Relaxed structures from a DFT study of N in place of O at the 180° domain wall on (010) in polar orthorhombic (Pca21) HfO2

They can include metastable forms and reference structures, such as a clean host or a free molecule. Learned potentials proposed many of the starting structures, and made any amorphous part.

The defect with the wall at one place (Hf144NO287, charge -1), relaxed in r2SCAN+rVV10:
432
Lattice="10.0866 5.2312 0 0 10.4624 0 -0.0006 0.0002 45.3435" pbc="T T T"
O 1.246 1.065 -0.002
O 1.259 3.763 0.002
O 6.303 3.763 0.002
O 3.781 4.083 0.003
O 1.246 6.296 -0.002
O 6.289 6.296 -0.002
O 3.767 6.782 -0.003
O 8.811 6.782 -0.003
O 1.26 8.994 0.003
O 6.303 8.994 0.003
O 3.782 9.315 0.004
O 8.824 9.315 0.003
O 6.289 11.527 -0.003
O 3.768 12.013 -0.003
O 8.811 12.012 -0.003
O 8.825 14.546 0.002
Hf 0.066 2.526 1.209
Hf 2.588 5.321 1.209
Hf 7.631 5.321 1.21
Hf 0.065 7.757 1.209
Hf 5.109 7.757 1.209
Hf 2.587 10.552 1.209
Hf 7.631 10.552 1.209
Hf 5.109 12.988 1.21
O 1.788 1.889 2.235
O 4.31 5.958 2.235
O 9.354 5.958 2.235
O 1.788 7.12 2.235
O 6.832 7.12 2.235
O 4.31 11.19 2.235
O 9.353 11.19 2.235
O 6.832 12.351 2.235
O 4.242 3.374 2.825
O 1.72 4.473 2.825
O 6.763 4.473 2.825
O 4.242 8.605 2.826
O 9.284 8.606 2.825
O 1.72 9.704 2.825
O 6.763 9.704 2.825
O 9.284 13.837 2.824
Hf 2.511 2.766 3.879
Hf 5.033 5.081 3.879
Hf 2.511 7.997 3.878
Hf 7.554 7.997 3.878
Hf 5.033 10.312 3.878
Hf 10.076 10.313 3.878
Hf 7.554 13.228 3.879
Hf 10.076 15.544 3.878
O 1.265 1.199 4.869
O 1.265 6.431 4.869
O 6.309 6.43 4.869
O 3.787 6.648 4.869
O 8.83 6.648 4.869
O 6.309 11.661 4.869
O 3.787 11.88 4.869
O 8.831 11.88 4.869
O 1.265 3.823 5.239
O 6.308 3.822 5.238
O 3.787 4.025 5.239
O 1.265 9.054 5.239
O 6.309 9.053 5.239
O 3.787 9.256 5.239
O 8.83 9.256 5.238
O 8.83 14.487 5.238
Hf 0.003 2.455 6.229
Hf 2.524 5.393 6.229
Hf 7.568 5.393 6.229
Hf 0.003 7.686 6.229
Hf 5.046 7.686 6.229
Hf 2.524 10.624 6.229
Hf 7.568 10.624 6.229
Hf 5.046 12.917 6.229
O 1.816 1.918 7.218
O 4.338 5.93 7.219
O 9.381 5.93 7.218
O 1.816 7.149 7.218
O 6.859 7.149 7.218
O 4.338 11.161 7.218
O 9.381 11.161 7.218
O 6.859 12.38 7.218
O 4.336 3.315 7.916
O 1.814 4.533 7.916
O 6.858 4.533 7.916
O 4.336 8.546 7.916
O 9.379 8.546 7.916
O 1.815 9.764 7.916
O 6.858 9.764 7.916
O 9.379 13.778 7.916
Hf 2.523 2.778 8.91
Hf 0.001 5.071 8.91
Hf 5.045 5.07 8.91
Hf 2.523 8.009 8.91
Hf 7.566 8.009 8.91
Hf 0.001 10.302 8.91
Hf 5.045 10.302 8.91
Hf 7.566 13.24 8.91
O 1.265 1.208 9.895
O 1.265 6.439 9.895
O 6.308 6.439 9.896
O 3.786 6.641 9.896
O 8.83 6.641 9.895
O 6.308 11.669 9.896
O 3.786 11.873 9.896
O 8.829 11.872 9.896
O 1.262 3.816 10.265
O 6.305 3.815 10.266
O 3.783 4.033 10.266
O 1.262 9.047 10.265
O 6.305 9.047 10.265
O 3.783 9.264 10.265
O 8.827 9.264 10.265
O 8.827 14.495 10.265
Hf 2.509 5.382 11.26
Hf 7.553 5.382 11.26
Hf 5.031 7.698 11.26
Hf 10.074 7.698 11.26
Hf 2.509 10.613 11.26
Hf 7.553 10.613 11.26
Hf 5.031 12.929 11.26
Hf 10.074 12.929 11.26
O 1.721 1.861 12.307
O 4.242 5.988 12.308
O 9.286 5.988 12.307
O 1.721 7.092 12.307
O 6.764 7.092 12.308
O 4.242 11.22 12.307
O 9.286 11.219 12.307
O 6.764 12.323 12.308
O 4.306 3.344 12.901
O 1.783 4.506 12.9
O 6.827 4.506 12.901
O 4.305 8.575 12.9
O 9.348 8.574 12.9
O 1.783 9.737 12.9
O 6.827 9.737 12.901
O 9.348 13.806 12.9
Hf 2.581 2.707 13.93
Hf 0.059 5.143 13.93
Hf 5.103 5.143 13.93
Hf 2.581 7.938 13.93
Hf 7.624 7.938 13.93
Hf 0.059 10.374 13.93
Hf 5.103 10.374 13.93
Hf 7.624 13.169 13.93
O 1.26 1.148 15.129
O 1.237 3.682 15.138
O 6.279 3.682 15.138
O 3.758 4.169 15.138
O 1.261 6.38 15.127
O 6.304 6.38 15.129
O 3.782 6.702 15.129
O 8.826 6.701 15.128
O 1.237 8.913 15.138
O 6.28 8.913 15.138
O 3.758 9.399 15.137
O 8.801 9.399 15.138
O 6.304 11.611 15.129
O 3.782 11.933 15.129
O 8.826 11.932 15.128
O 8.801 14.63 15.138
Hf 4.948 2.708 16.365
Hf 2.426 5.143 16.365
Hf 7.47 5.142 16.365
Hf 4.948 7.939 16.365
Hf 9.992 7.938 16.364
Hf 2.427 10.374 16.364
Hf 7.47 10.374 16.364
Hf 9.992 13.17 16.365
O 3.229 3.347 17.375
O 0.707 4.504 17.374
O 5.751 4.504 17.377
O 3.23 8.579 17.375
O 8.272 8.577 17.375
O 0.708 9.735 17.375
O 5.751 9.736 17.375
O 8.273 13.81 17.376
O 0.798 1.849 17.955
O 3.321 6.002 17.956
O 8.363 6.001 17.956
O 0.8 7.08 17.954
O 5.841 7.081 17.957
O 3.321 11.233 17.955
O 8.364 11.233 17.955
O 5.842 12.312 17.956
Hf 2.515 2.467 19.031
Hf 5.037 5.385 19.033
Hf 10.081 5.383 19.031
Hf 2.517 7.698 19.033
Hf 7.559 7.698 19.032
Hf 5.038 10.616 19.032
Hf 10.081 10.616 19.031
Hf 7.559 12.929 19.032
O 1.233 3.816 20.004
O 6.277 3.815 20.007
O 3.755 4.038 20.005
O 1.234 9.044 20.004
O 6.275 9.046 20.006
O 3.755 9.268 20.006
O 8.797 9.269 20.003
O 8.798 14.498 20.005
O 1.246 1.21 20.373
O 1.246 6.441 20.375
O 6.289 6.442 20.378
O 3.768 6.642 20.378
O 8.81 6.639 20.376
O 6.289 11.673 20.377
O 3.768 11.873 20.374
O 8.811 11.872 20.375
Hf 5.022 2.782 21.383
Hf 2.501 5.07 21.383
Hf 7.544 5.069 21.381
Hf 5.024 8.015 21.385
Hf 10.063 8.014 21.378
Hf 2.501 10.302 21.38
Hf 7.544 10.299 21.382
Hf 10.067 13.241 21.382
O 3.2 3.308 22.346
O 0.68 4.542 22.349
O 8.239 8.536 22.345
O 0.682 9.772 22.344
O 5.722 4.544 22.35
O 3.203 8.542 22.352
O 5.721 9.778 22.351
O 8.246 13.773 22.351
O 0.693 1.92 23.048
O 3.221 5.931 23.06
O 8.256 5.931 23.061
O 0.7 7.148 23.058
O 5.741 7.156 23.063
O 3.224 11.165 23.053
O 8.267 11.166 23.052
O 5.742 12.385 23.06
Hf 2.512 2.452 24.062
Hf -0.001 5.39 24.07
Hf 5.043 5.405 24.064
Hf 10.079 5.395 24.057
Hf 2.518 7.684 24.065
Hf 7.569 7.684 24.073
Hf 5.032 10.635 24.067
Hf 7.565 12.906 24.062
O 1.261 3.841 25.016
O 6.299 3.841 25.014
O 3.78 4.014 25.01
O 1.246 9.063 25.007
O 6.284 9.07 25.013
O 8.798 9.25 24.991
O 3.763 9.254 25.025
O 8.819 14.461 25.012
O 1.264 1.205 25.374
O 1.264 6.461 25.417
O 6.304 6.461 25.424
O 3.783 6.628 25.419
O 8.825 6.609 25.426
O 6.303 11.687 25.416
O 8.824 11.846 25.418
O 3.779 11.868 25.417
Hf 0.008 2.762 26.436
Hf 5.045 2.789 26.399
Hf 2.522 5.061 26.393
Hf 7.564 5.057 26.392
Hf 0.001 8.009 26.394
Hf 5.039 8.026 26.402
Hf 2.495 10.307 26.41
Hf 7.566 10.289 26.39
O 0.684 4.582 27.349
O 8.222 8.526 27.347
O 3.239 3.323 27.371
O 5.728 4.553 27.36
O 3.205 8.533 27.364
O 0.69 9.734 27.363
O 5.736 9.78 27.366
O 8.248 13.753 27.357
N 0.701 1.908 28.098
O 3.213 5.923 28.096
O 8.207 5.887 28.119
O 0.691 7.161 28.105
O 5.728 7.171 28.103
O 3.272 11.139 28.081
O 8.264 11.141 28.099
O 5.758 12.395 28.092
Hf 2.477 2.418 29.029
Hf 0.022 0.222 29.056
Hf 0.019 5.397 29.076
Hf 5.049 5.401 29.074
Hf 2.529 7.683 29.074
Hf 7.589 7.665 29.069
Hf 5.066 10.64 29.078
Hf 7.589 12.906 29.079
O 6.313 3.841 30.033
O 1.284 9.088 30.042
O 6.328 9.073 30.038
O 3.806 9.229 30.034
O 8.843 9.223 30.036
O 8.831 14.441 30.047
O 1.283 3.868 30.05
O 3.803 4.023 30.059
O 6.309 6.456 30.449
O 3.789 6.627 30.448
O 3.793 11.836 30.447
O 1.273 1.231 30.521
O 1.273 6.469 30.451
O 8.825 6.605 30.469
O 6.322 11.695 30.452
O 8.842 11.834 30.456
Hf 0.02 2.782 31.394
Hf 5.039 2.786 31.388
Hf 7.578 5.049 31.393
Hf 2.535 5.062 31.396
Hf 0.014 8.027 31.392
Hf 5.06 8.015 31.395
Hf 2.543 10.291 31.399
Hf 7.581 10.286 31.399
O 3.214 3.302 32.398
O 0.696 4.54 32.396
O 5.743 4.537 32.393
O 3.229 8.532 32.394
O 8.261 8.533 32.391
O 0.706 9.764 32.404
O 5.74 9.775 32.387
O 8.27 13.763 32.4
O 0.671 1.938 33.137
O 3.213 5.915 33.12
O 8.248 5.907 33.122
O 0.689 7.157 33.116
O 5.734 7.16 33.116
O 3.205 11.145 33.126
O 8.248 11.142 33.122
O 5.726 12.393 33.115
Hf -0.001 0.168 34.083
Hf 2.517 2.444 34.085
Hf 0 5.401 34.082
Hf 5.044 5.399 34.08
Hf 2.521 7.675 34.081
Hf 7.568 7.671 34.08
Hf 5.043 10.634 34.08
Hf 7.561 12.906 34.082
O 1.265 3.841 35.067
O 6.307 3.838 35.065
O 3.786 4.006 35.064
O 1.265 9.069 35.067
O 6.308 9.069 35.06
O 3.787 9.237 35.063
O 8.83 9.235 35.063
O 8.829 14.467 35.066
O 1.254 1.219 35.472
O 1.254 6.452 35.468
O 6.297 6.451 35.465
O 3.776 6.625 35.467
O 8.818 6.622 35.471
O 6.296 11.682 35.466
O 3.776 11.855 35.469
O 8.818 11.855 35.467
Hf 0 2.782 36.418
Hf 5.043 2.782 36.417
Hf 2.522 5.063 36.417
Hf 7.565 5.062 36.418
Hf 0 8.013 36.418
Hf 5.045 8.014 36.415
Hf 2.523 10.292 36.418
Hf 7.566 10.292 36.415
O 3.22 3.311 37.42
O 0.699 4.534 37.421
O 5.741 4.534 37.42
O 3.222 8.541 37.42
O 8.263 8.542 37.419
O 0.7 9.764 37.422
O 5.742 9.765 37.418
O 8.263 13.773 37.421
O 0.681 1.925 38.131
O 3.205 5.92 38.13
O 8.247 5.92 38.131
O 0.683 7.155 38.13
O 5.727 7.155 38.129
O 3.204 11.151 38.13
O 8.248 11.151 38.129
O 5.726 12.387 38.13
Hf 2.505 2.451 39.101
Hf 5.027 5.395 39.101
Hf 10.07 5.394 39.101
Hf 2.505 7.682 39.101
Hf 7.549 7.681 39.101
Hf 5.027 10.625 39.1
Hf 10.07 10.625 39.101
Hf 7.548 12.912 39.101
O 1.249 3.823 40.102
O 6.292 3.824 40.101
O 3.77 4.022 40.101
O 1.249 9.054 40.102
O 6.292 9.055 40.101
O 3.77 9.253 40.102
O 8.813 9.252 40.101
O 8.814 14.483 40.102
O 1.239 1.197 40.473
O 1.239 6.428 40.473
O 6.282 6.429 40.473
O 3.761 6.648 40.473
O 8.804 6.648 40.474
O 6.282 11.659 40.473
O 3.76 11.879 40.473
O 8.804 11.879 40.473
Hf 5.041 2.766 41.45
Hf 7.563 5.079 41.45
Hf 5.041 7.997 41.45
Hf 2.519 5.079 41.45
Hf 10.084 7.997 41.45
Hf 2.52 10.311 41.45
Hf 7.563 10.311 41.45
Hf 10.084 13.228 41.45
O 3.32 3.38 42.52
O 0.797 4.465 42.52
O 5.841 4.466 42.52
O 3.32 8.611 42.521
O 8.362 8.611 42.52
O 0.798 9.696 42.52
O 5.841 9.697 42.52
O 8.362 13.842 42.52
O 0.713 1.887 43.104
O 3.233 5.958 43.104
O 8.277 5.958 43.104
O 0.712 7.118 43.104
O 5.755 7.118 43.104
O 3.234 11.19 43.105
O 8.277 11.19 43.104
O 5.755 12.349 43.104
Hf 2.433 2.525 44.118
Hf 4.955 5.321 44.118
Hf 9.998 5.321 44.118
Hf 2.433 7.756 44.118
Hf 7.476 7.756 44.118
Hf 4.955 10.552 44.118
Hf 9.998 10.552 44.118
Hf 7.476 12.987 44.118

The defect with the wall at one place (Hf144NO287, charge -1), relaxed in r2SCAN+rVV10:
432
Lattice="10.0866 5.2312 0 0 10.4624 0 -0.0006 0.0002 45.3435" pbc="T T T"
O 1.233 1.064 0.001
O 1.234 6.295 0.001
O 6.277 6.295 0.002
O 3.755 6.781 0.002
O 8.799 6.782 0.002
O 6.277 11.526 0.002
O 3.755 12.012 0.001
O 8.799 12.013 0.002
Hf 0.042 2.525 1.23
Hf 2.563 5.32 1.231
Hf 7.606 5.32 1.232
Hf 0.041 7.756 1.231
Hf 5.085 7.755 1.231
Hf 2.562 10.551 1.23
Hf 7.606 10.552 1.231
Hf 5.084 12.986 1.232
O 1.762 1.885 2.238
O 4.282 5.959 2.241
O 9.326 5.96 2.239
O 1.76 7.116 2.24
O 6.803 7.116 2.24
O 4.282 11.19 2.238
O 9.325 11.191 2.239
O 6.802 12.347 2.241
O 4.188 3.383 2.82
O 1.666 4.461 2.818
O 6.709 4.462 2.822
O 4.188 8.614 2.818
O 9.231 8.615 2.819
O 1.665 9.691 2.817
O 6.71 9.693 2.82
O 9.228 13.846 2.818
Hf 2.47 2.765 3.897
Hf 4.991 5.078 3.9
Hf 2.47 7.996 3.897
Hf 7.514 7.997 3.898
Hf 4.992 10.31 3.897
Hf 10.034 10.311 3.898
Hf 7.512 13.228 3.9
Hf 10.034 15.54 3.897
O 1.23 1.195 4.863
O 1.231 6.428 4.869
O 6.275 6.427 4.87
O 3.753 6.648 4.869
O 8.795 6.648 4.867
O 6.274 11.658 4.87
O 3.753 11.878 4.865
O 8.796 11.88 4.869
O 1.216 3.826 5.237
O 6.258 3.823 5.245
O 3.737 4.019 5.242
O 1.216 9.053 5.237
O 6.26 9.054 5.24
O 3.739 9.251 5.238
O 8.781 9.253 5.24
O 8.78 14.484 5.241
Hf 2.483 5.395 6.247
Hf 7.527 5.397 6.249
Hf 5.008 7.681 6.247
Hf 10.053 7.681 6.243
Hf 2.484 10.625 6.245
Hf 7.525 10.625 6.249
Hf 5.001 12.908 6.248
Hf 10.049 12.913 6.248
O 1.801 1.935 7.193
O 4.31 5.916 7.209
O 9.353 5.919 7.205
O 1.783 7.153 7.215
O 6.832 7.158 7.216
O 4.31 11.143 7.209
O 9.345 11.151 7.21
O 6.824 12.387 7.215
O 4.289 3.308 7.928
O 1.767 4.533 7.923
O 6.81 4.538 7.932
O 4.281 8.539 7.919
O 9.336 8.54 7.921
O 1.757 9.758 7.914
O 6.808 9.762 7.926
O 9.321 13.77 7.924
Hf 2.453 2.779 8.933
Hf 4.977 5.056 8.927
Hf 2.458 8.025 8.934
Hf 7.521 8.016 8.938
Hf 4.982 10.282 8.933
Hf 10.025 10.295 8.929
Hf 7.499 13.245 8.931
Hf 10.016 15.524 8.927
O 1.201 1.229 9.806
O 1.2 6.469 9.875
O 6.238 6.463 9.876
O 3.718 6.605 9.872
O 8.767 6.607 9.879
O 6.251 11.685 9.879
O 3.736 11.838 9.858
O 8.771 11.861 9.881
O 6.231 3.841 10.286
O 1.19 3.868 10.274
O 3.716 3.993 10.289
O 1.189 9.087 10.282
O 6.246 9.072 10.292
O 3.729 9.211 10.278
O 8.757 9.257 10.264
O 8.753 14.462 10.29
Hf 7.494 5.41 11.249
Hf 4.971 7.676 11.248
Hf 2.454 5.396 11.252
Hf 10.084 7.649 11.297
Hf 7.511 10.632 11.254
Hf 2.452 10.684 11.272
Hf 4.971 12.897 11.259
Hf 10.03 12.915 11.253
N 1.775 1.911 12.226
O 4.296 5.91 12.228
O 9.29 5.908 12.244
O 1.782 7.162 12.221
O 6.802 7.164 12.234
O 4.353 11.118 12.208
O 9.347 11.154 12.23
O 6.833 12.403 12.224
O 4.337 3.295 12.981
O 6.822 4.549 12.961
O 1.788 4.583 12.979
O 4.31 8.521 12.97
O 9.319 8.555 12.955
O 1.781 9.735 12.964
O 6.83 9.784 12.967
O 9.352 13.764 12.963
Hf 2.462 2.764 13.893
Hf 4.991 5.058 13.937
Hf 2.469 8.01 13.933
Hf 7.512 8.021 13.929
Hf 4.992 10.288 13.936
Hf 10.035 10.292 13.935
Hf 7.518 13.258 13.926
Hf 10.06 15.538 13.919
O 1.206 1.208 14.95
O 1.206 6.463 14.907
O 6.253 6.458 14.909
O 3.732 6.613 14.908
O 8.778 6.634 14.906
O 6.253 11.694 14.901
O 3.732 11.839 14.899
O 8.773 11.857 14.905
O 1.208 3.844 15.312
O 6.271 3.843 15.315
O 3.757 4.016 15.336
O 1.222 9.066 15.32
O 6.257 9.075 15.313
O 3.737 9.227 15.316
O 8.776 9.242 15.318
O 8.793 14.483 15.302
Hf 2.471 5.393 16.256
Hf 7.524 5.405 16.26
Hf 4.992 7.674 16.264
Hf 10.044 7.681 16.264
Hf 2.477 10.629 16.269
Hf 7.514 10.638 16.262
Hf 4.988 12.914 16.253
Hf 10.039 12.914 16.261
O 1.788 1.927 17.27
O 4.3 5.929 17.266
O 9.344 5.927 17.265
O 1.781 7.155 17.26
O 6.825 7.161 17.258
O 4.311 11.156 17.257
O 9.346 11.155 17.258
O 6.827 12.393 17.256
O 4.32 3.3 17.986
O 1.793 4.548 17.982
O 6.837 4.551 17.98
O 4.313 8.537 17.981
O 9.359 8.534 17.985
O 1.791 9.777 17.987
O 6.836 9.78 17.981
O 9.355 13.768 17.979
Hf 5.003 5.063 18.947
Hf 2.48 8.016 18.947
Hf 7.525 8.019 18.946
Hf 5.003 10.295 18.948
Hf 10.046 10.295 18.946
Hf 7.523 13.252 18.944
Hf 10.046 15.527 18.949
Hf 2.484 2.789 18.95
O 1.216 1.225 19.932
O 1.216 6.457 19.929
O 6.26 6.458 19.928
O 3.738 6.626 19.93
O 8.781 6.627 19.931
O 6.26 11.689 19.927
O 3.739 11.855 19.929
O 8.781 11.858 19.927
O 1.226 3.841 20.332
O 6.27 3.84 20.331
O 3.749 4.013 20.334
O 1.226 9.069 20.332
O 6.269 9.071 20.329
O 3.748 9.243 20.331
O 8.791 9.245 20.331
O 8.791 14.475 20.33
Hf 2.479 5.402 21.284
Hf 7.522 5.402 21.283
Hf 5.001 7.682 21.283
Hf 10.045 7.682 21.284
Hf 2.48 10.631 21.284
Hf 7.523 10.633 21.282
Hf 5.002 12.913 21.283
Hf 10.043 12.913 21.283
O 1.781 1.922 22.285
O 4.302 5.931 22.285
O 9.345 5.93 22.285
O 1.779 7.153 22.285
O 6.823 7.153 22.284
O 4.303 11.161 22.284
O 9.345 11.161 22.284
O 6.824 12.384 22.284
O 4.316 3.308 22.994
O 1.794 4.543 22.995
O 6.837 4.543 22.994
O 4.315 8.54 22.994
O 9.359 8.54 22.994
O 1.794 9.774 22.994
O 6.837 9.774 22.993
O 9.359 13.771 22.994
Hf 2.493 2.782 23.967
Hf 5.015 5.069 23.967
Hf 2.493 8.013 23.967
Hf 7.537 8.013 23.966
Hf 5.015 10.3 23.967
Hf 10.058 10.301 23.967
Hf 7.537 13.245 23.967
Hf 10.058 15.532 23.967
O 1.228 1.211 24.966
O 1.228 6.442 24.966
O 6.271 6.442 24.966
O 3.75 6.64 24.966
O 8.793 6.64 24.966
O 6.272 11.673 24.965
O 3.75 11.871 24.965
O 8.793 11.872 24.965
O 1.236 3.816 25.338
O 6.28 3.816 25.338
O 3.758 4.035 25.338
O 1.237 9.047 25.338
O 6.28 9.047 25.337
O 3.758 9.266 25.337
O 8.801 9.267 25.337
O 8.801 14.498 25.337
Hf 2.478 5.384 26.316
Hf 7.521 5.384 26.316
Hf 4.999 7.698 26.316
Hf 10.043 7.698 26.316
Hf 2.478 10.615 26.316
Hf 7.521 10.615 26.316
Hf 4.999 12.929 26.316
Hf 10.043 12.929 26.316
O 1.68 1.854 27.383
O 4.201 5.997 27.383
O 9.245 5.997 27.383
O 1.68 7.086 27.383
O 6.723 7.085 27.383
O 4.202 11.228 27.383
O 9.245 11.228 27.382
O 6.723 12.317 27.383
O 4.283 3.345 27.968
O 1.762 4.506 27.969
O 6.805 4.506 27.969
O 4.283 8.576 27.969
O 9.326 8.576 27.968
O 1.762 9.738 27.969
O 6.805 9.738 27.969
O 9.326 13.808 27.968
Hf 2.561 2.708 28.984
Hf 0.039 5.143 28.985
Hf 5.083 5.143 28.984
Hf 2.562 7.939 28.984
Hf 7.604 7.939 28.984
Hf 0.039 10.374 28.984
Hf 5.082 10.374 28.985
Hf 7.605 13.17 28.984
O 1.216 1.149 30.209
O 1.226 3.682 30.205
O 6.269 3.682 30.205
O 3.748 4.168 30.206
O 1.216 6.38 30.209
O 6.259 6.38 30.209
O 3.738 6.701 30.208
O 8.781 6.701 30.208
O 1.226 8.913 30.205
O 6.269 8.913 30.205
O 3.747 9.399 30.206
O 8.791 9.399 30.206
O 6.259 11.611 30.21
O 3.738 11.932 30.207
O 8.781 11.932 30.207
O 8.791 14.63 30.206
Hf 4.928 2.706 31.418
Hf 2.406 5.142 31.419
Hf 7.449 5.142 31.419
Hf 4.928 7.938 31.419
Hf 9.971 7.937 31.418
Hf 2.406 10.373 31.419
Hf 7.449 10.373 31.419
Hf 9.971 13.169 31.418
O 3.205 3.343 32.443
O 0.683 4.504 32.443
O 5.727 4.504 32.443
O 3.205 8.574 32.443
O 8.248 8.574 32.443
O 0.683 9.736 32.443
O 5.727 9.736 32.443
O 8.248 13.805 32.443
O 0.754 1.856 33.032
O 3.276 5.991 33.032
O 8.319 5.991 33.032
O 0.754 7.088 33.032
O 5.797 7.088 33.032
O 3.276 11.223 33.032
O 8.319 11.223 33.032
O 5.797 12.319 33.032
Hf 2.482 2.466 34.087
Hf 5.003 5.382 34.088
Hf 10.047 5.382 34.088
Hf 2.482 7.697 34.088
Hf 7.525 7.697 34.087
Hf 5.003 10.613 34.088
Hf 10.047 10.613 34.088
Hf 7.525 12.928 34.088
O 1.204 3.814 35.077
O 6.248 3.814 35.077
O 3.726 4.034 35.077
O 1.204 9.045 35.077
O 6.248 9.045 35.077
O 3.726 9.265 35.077
O 8.769 9.265 35.077
O 8.769 14.496 35.077
O 1.206 1.207 35.446
O 1.206 6.438 35.446
O 6.25 6.438 35.446
O 3.728 6.641 35.446
O 8.771 6.641 35.446
O 6.249 11.669 35.446
O 3.728 11.872 35.446
O 8.771 11.872 35.446
Hf 4.989 2.778 36.438
Hf 2.467 5.07 36.438
Hf 7.51 5.07 36.438
Hf 4.989 8.009 36.438
Hf 10.032 8.009 36.438
Hf 2.467 10.301 36.438
Hf 7.511 10.301 36.438
Hf 10.032 13.24 36.438
O 3.175 3.314 37.426
O 0.654 4.534 37.426
O 5.697 4.534 37.426
O 3.175 8.545 37.426
O 8.219 8.545 37.426
O 0.654 9.765 37.426
O 5.697 9.765 37.426
O 8.219 13.776 37.426
O 0.656 1.916 38.123
O 3.178 5.931 38.123
O 8.221 5.931 38.123
O 0.656 7.148 38.123
O 5.699 7.148 38.123
O 3.178 11.162 38.123
O 8.221 11.162 38.123
O 5.699 12.379 38.124
Hf 2.468 2.454 39.119
Hf 4.99 5.393 39.119
Hf 10.033 5.393 39.119
Hf 2.468 7.686 39.119
Hf 7.511 7.686 39.119
Hf 4.99 10.624 39.119
Hf 10.033 10.624 39.119
Hf 7.511 12.917 39.119
O 1.203 3.822 40.103
O 6.246 3.822 40.103
O 3.725 4.025 40.103
O 1.203 9.053 40.103
O 6.246 9.053 40.103
O 3.725 9.256 40.103
O 8.768 9.256 40.102
O 8.768 14.488 40.102
O 1.208 1.199 40.472
O 1.208 6.43 40.472
O 6.251 6.431 40.473
O 3.729 6.648 40.473
O 8.773 6.648 40.472
O 6.251 11.662 40.473
O 3.729 11.879 40.473
O 8.773 11.879 40.472
Hf 5.003 2.766 41.469
Hf 2.481 5.081 41.469
Hf 7.524 5.081 41.469
Hf 5.003 7.997 41.469
Hf 10.046 7.997 41.47
Hf 2.481 10.312 41.469
Hf 7.524 10.312 41.469
Hf 10.046 13.228 41.469
O 3.269 3.371 42.515
O 0.747 4.476 42.514
O 5.791 4.476 42.515
O 3.269 8.602 42.514
O 8.312 8.602 42.515
O 0.747 9.707 42.514
O 5.791 9.707 42.515
O 8.312 13.833 42.514
O 0.686 1.889 43.108
O 3.207 5.957 43.108
O 8.25 5.958 43.108
O 0.686 7.12 43.108
O 5.728 7.12 43.109
O 3.207 11.189 43.108
O 8.25 11.189 43.108
O 5.728 12.352 43.108
Hf 2.409 2.526 44.139
Hf 4.931 5.32 44.14
Hf 9.973 5.321 44.139
Hf 2.409 7.757 44.139
Hf 7.452 7.757 44.139
Hf 4.931 10.552 44.139
Hf 9.974 10.552 44.139
Hf 7.452 12.989 44.14
O 1.206 3.762 45.335
O 6.25 3.761 45.337
O 3.728 4.084 45.336
O 1.206 8.993 45.335
O 6.25 8.993 45.337
O 3.728 9.315 45.335
O 8.771 9.316 45.336
O 8.771 14.547 45.335
